Computed properties of K3Na6SbAs2O12 (I222)

K3Na6SbAs2O12 was built from RbNa2SbO4 (I-42m; itself a constructed crystal) by replacing 66.7% of the Sb by As in an ordered pattern, then replacing Rb by K.

VASP relaxed the cell in HSE06, with PBE PAW potentials (O, Na_pv, K_sv, As, Sb_GW), a 520 eV cutoff, Gaussian smearing of 0.02 eV, 25% exact exchange screened at 0.2 1/Å, and energies, forces and stresses corrected to twice the k-points along each axis by r2SCAN's change. A copy was also relaxed with r2SCAN (VASP) and the machine-learned potential SevenNet-0.

Computing times, on virtual CPUs of a shared Intel Xeon server
Method | k-points | One run
HSE06 (VASP) | 2×2×2 | 11 min on 16 CPUs
r2SCAN (VASP) | 4×4×4 | 4.9 min on 4 CPUs
TASK (VASP) | 4×4×4 | 40 min on 2 CPUs
M05-2X (VASP) | 2×2×2 | 6.6 min on 16 CPUs
SevenNet-0 | n/a | under 1 s on 1 CPU
One run is the wall time to compute the 24-atom cell from scratch, at fixed geometry with those k-points, plus any analysis of its bands, orbitals and charges, which differs between methods. Semilocal runs correct the energies, forces and stresses of HSE06 (VASP) for a coarse k-mesh, and a single run's time leaves them out.

Spin-orbit coupling is left out of the properties listed below, though the crystal holds Sb. The HSE06 k-mesh is coarse, which can put its gap about 0.1 eV off.

The crystal is orthorhombic, I222 (No. 23), with a = 5.763 Å, b = 7.596 Å, c = 17.297 Å. Its sites are O 8k (0.169, 0.372, 0.2250), 8k (0.323, 0.123, 0.3902), 8k (0.311, 0.142, 0.0630); Na 8k (0.003, 0.243, 0.6692), 4g (0, 0.265, 0); K 4i (0, 0, 0.1672), 2c (0, 0, 1/2); As 4j (0, 1/2, 0.1673); Sb 2b (1/2, 0, 0).

At 0 K, SevenNet-0 finds no imaginary vibration in a supercell of 48 atoms.

Property | Method and value
Band gap (eV) | HSE06 gives 4.85, r2SCAN gives 3.71
Formation energy (eV/atom) | HSE06 gives −1.740, r2SCAN gives −1.874, SevenNet-0 gives −1.716
Volume per atom (Å³) | HSE06 gives 15.78, r2SCAN gives 15.33, SevenNet-0 gives 16.38
Bulk modulus (GPa) | SevenNet-0 gives 36

In HSE06 the gap is nearly direct; the valence edge is mainly O p. M05-2X typically makes a semiconductor's gap 2.1 eV too wide. The hybrid M05-2X in the program VASP disagrees on the band gap, giving 8.12 eV.